Relaxed structures from a DFT study of S at the coincidence interface of Cu(111) with Ta-terminated rock-salt TaN(111)

They can include metastable forms and reference structures, such as a clean host or a free molecule. Learned potentials proposed many of the starting structures, and made any amorphous part.

A slab (Cu90N27STa36), relaxed in r2SCAN with the first 31 atoms held:
154
Lattice="8.849 2.1896 0 -6.3207 6.5687 0 0 0 35.55" pbc="T T F"
N 3.069 7.155 13.028
N 7.215 2.768 13.059
N 2.068 4.055 13.083
N 5.17 4.877 13.058
N -0.067 6.263 13.091
N 1.239 1.227 13.166
N 4.241 1.917 13.184
N -0.879 3.367 13.219
N -2.952 5.534 13.167
Ta 1.726 5.855 14.301
Ta -3.363 7.284 14.332
Ta 0.859 2.966 14.448
Ta 3.802 3.659 14.387
Ta -1.238 5.134 14.439
Ta 4.595 6.515 14.43
Ta -0.328 8.025 14.405
Ta 2.549 8.716 14.428
Ta 6.714 4.328 14.551
Cu 2.815 2.217 16.544
Cu 1.881 4.418 16.527
Cu 0.386 6.465 16.525
Cu 2.893 6.743 16.546
Cu 5.226 2.514 16.648
Cu 4.375 4.782 16.629
Cu -4.516 6.466 16.57
Cu -1.986 6.762 16.557
Cu 0.352 1.827 16.685
Cu 7.64 2.165 16.657
Cu -0.539 4.129 16.67
Cu -2.955 4.54 16.66
Cu -2.065 2.259 17.023
Ta -1.971 2.308 6.515
Ta 0.163 0.094 6.563
Ta 3.098 0.855 6.596
Ta 5.985 1.533 6.605
Ta 0.99 3.022 6.598
Ta 3.888 3.721 6.606
Ta -4.097 4.518 6.564
Ta -1.141 5.233 6.598
Ta 1.826 5.958 6.771
N -0.33 1.806 7.838
N 5.635 3.295 7.777
N -2.408 3.966 7.844
N 0.34 4.53 7.947
N 3.698 5.442 7.87
N -4.488 6.205 7.858
N 1.382 7.846 7.859
N 2.627 2.465 7.967
N -1.629 6.893 7.968
Ta 2.209 4.315 8.975
Ta 0.204 6.405 8.977
Ta 3.051 7.137 9.141
Ta 1.236 1.206 9.244
Ta 4.444 2.147 9.248
Ta 7.237 2.853 9.247
Ta 5.262 4.907 9.248
Ta -0.884 3.349 9.287
Ta -2.942 5.559 9.254
N 3.084 0.85 10.246
N 1.028 3.056 10.321
N -1.098 5.265 10.319
N 3.734 3.795 10.464
N 1.743 5.875 10.495
N -0.266 7.944 10.476
N 4.605 6.54 10.613
N 2.518 8.709 10.622
N 6.735 4.346 10.8
Ta 5.393 3.07 11.746
Ta -4.461 6.226 11.73
Ta -0.267 1.834 11.767
Ta 2.562 2.366 11.755
Ta -2.373 4.016 11.764
Ta 0.363 4.545 11.761
Ta -1.739 6.815 11.755
Ta 3.385 5.315 11.923
Ta 1.241 7.536 11.933
Cu 1.717 5.875 18.647
Cu 1.74 1.469 18.73
Cu 4.214 1.506 18.721
Cu 3.029 3.705 18.652
Cu -0.814 5.835 18.66
Cu -3.316 5.912 18.73
Cu 4.265 5.975 18.725
Cu 0.358 8.032 18.739
Cu 2.941 8.099 18.664
Cu 0.536 3.622 18.753
Cu -0.811 1.452 18.878
Cu -2.035 3.728 18.88
Cu 5.469 3.709 18.86
Cu 0.475 0.757 20.83
Cu 2.983 0.767 20.821
Cu 1.74 2.95 20.804
Cu 4.226 2.946 20.826
Cu 2.979 5.145 20.75
Cu -4.607 5.164 20.793
Cu -2.073 5.173 20.837
Cu 0.455 5.151 20.764
Cu -0.827 7.321 20.8
Cu 1.718 7.333 20.756
Cu 6.762 2.937 20.855
Cu -0.79 2.96 20.858
Cu 5.498 5.163 20.851
Cu 1.713 4.415 22.849
Cu 2.979 6.594 22.843
Cu -2.077 2.221 22.894
Cu 0.456 2.217 22.887
Cu 2.977 2.22 22.888
Cu 5.503 2.219 22.886
Cu 8.043 2.212 22.876
Cu -3.341 4.418 22.883
Cu -0.806 4.423 22.881
Cu 4.234 4.409 22.876
Cu -4.604 6.596 22.885
Cu -2.075 6.607 22.89
Cu 0.458 6.608 22.856
Cu -0.812 1.481 24.946
Cu 1.715 1.487 24.944
Cu -2.075 3.683 24.937
Cu 0.451 3.679 24.929
Cu 2.966 3.677 24.939
Cu 5.5 3.678 24.946
Cu -3.342 5.871 24.945
Cu -0.808 5.881 24.939
Cu 1.715 5.869 24.933
Cu 4.239 5.868 24.927
Cu 2.981 8.046 24.937
Cu 4.241 1.489 24.95
Cu 0.45 8.07 24.95
Cu 0.455 0.74 26.994
Cu 2.979 0.753 26.99
Cu 1.687 2.934 27.004
Cu 4.226 2.94 26.996
Cu -0.822 2.951 26.976
Cu 6.768 2.98 27.015
Cu -4.601 5.12 26.998
Cu -2.074 5.14 26.991
Cu 0.449 5.125 26.989
Cu 2.987 5.125 26.994
Cu 5.505 5.143 26.974
Cu -0.806 7.343 27.005
Cu 1.708 7.33 26.999
Cu 2.952 2.202 29.029
Cu -3.336 4.418 29.03
Cu -0.801 4.413 29.03
Cu 1.728 4.386 29.029
Cu 4.256 4.405 29.045
Cu -4.607 6.574 29.031
Cu -2.075 6.593 29.03
Cu 0.452 6.563 29.031
Cu 2.979 6.58 29.028
Cu 0.424 2.198 29.052
Cu 5.478 2.183 29.077
Cu 8.042 2.162 29.077
S 6.787 4.158 29.36
